Relaxed crystal structures

PtIrSbTe2 (Pna21), relaxed in r2SCAN+rVV10:
{"group": "Pna2_1", "cell": {"a": 6.878, "b": 6.895, "c": 9.529}, "sites": [["Ir", "4a", 0.0237, -0.0001, 0.107], ["Pt", "4a", 0.4672, -0.0026, 0.8898], ["Te", "4a", 0.3848, 0.1446, 0.1527], ["Te", "4a", 0.0997, 0.1382, 0.847], ["Sb", "4a", 0.2446, 0.7129, 0.0039]]}

Ir5Sb3Te5Se2 (Cm), relaxed in r2SCAN+rVV10:
{"group": "Cm", "cell": {"a": 26.959, "b": 4.003, "c": 6.382, "beta": 95.06}, "sites": [["Ir", "2a", 0, 0, 0], ["Ir", "2a", 0.6119, 0, 0.8301], ["Ir", "2a", 0.208, 0, 0.3934], ["Ir", "2a", 0.8053, 0, 0.9362], ["Ir", "2a", 0.4044, 0, 0.4731], ["Sb", "2a", 0.961, 0, 0.3586], ["Sb", "2a", 0.1605, 0, 1.0098], ["Sb", "2a", 0.361, 0, 0.089], ["Te", "2a", 0.0519, 0, 0.6649], ["Te", "2a", 0.247, 0, 0.7847], ["Te", "2a", 0.761, 0, 0.2838], ["Te", "2a", 0.8482, 0, 0.5843], ["Te", "2a", 0.4461, 0, 0.8597], ["Se", "2a", 0.5556, 0, 0.1211], ["Se", "2a", 0.6522, 0, 0.4893]]}

IrSbTe (Pmn21), no spin, relaxed in r2SCAN+rVV10:
{"group": "Pmn2_1", "cell": {"a": 4.056, "b": 6.429, "c": 5.286}, "sites": [["Ir", "2a", 0, 0.2479, 0], ["Sb", "2a", 0, 0.8854, 0.7733], ["Te", "2a", 0, 0.6219, 0.2095]]}

Ir3Sb2Te4 (P21/c), relaxed in r2SCAN+rVV10:
{"group": "P2_1/c", "cell": {"a": 9.973, "b": 6.445, "c": 6.499, "beta": 103.84}, "sites": [["Ir", "2a", 0, 0, 0], ["Ir", "4e", 0.3294, 0.003, 0.6137], ["Sb", "4e", 0.2485, 0.1302, 0.9518], ["Te", "4e", 0.0857, 0.6326, 0.8982], ["Te", "4e", 0.4104, 0.6294, 0.7741]]}

IrSbTe (Pca21), relaxed in r2SCAN+rVV10:
{"group": "Pca2_1", "cell": {"a": 6.424, "b": 6.431, "c": 6.42}, "sites": [["Ir", "4a", 0.0022, 0.7475, 0.002], ["Sb", "4a", 0.6286, 0.3797, 0.6315], ["Te", "4a", 0.3764, 0.1269, 0.3794]]}
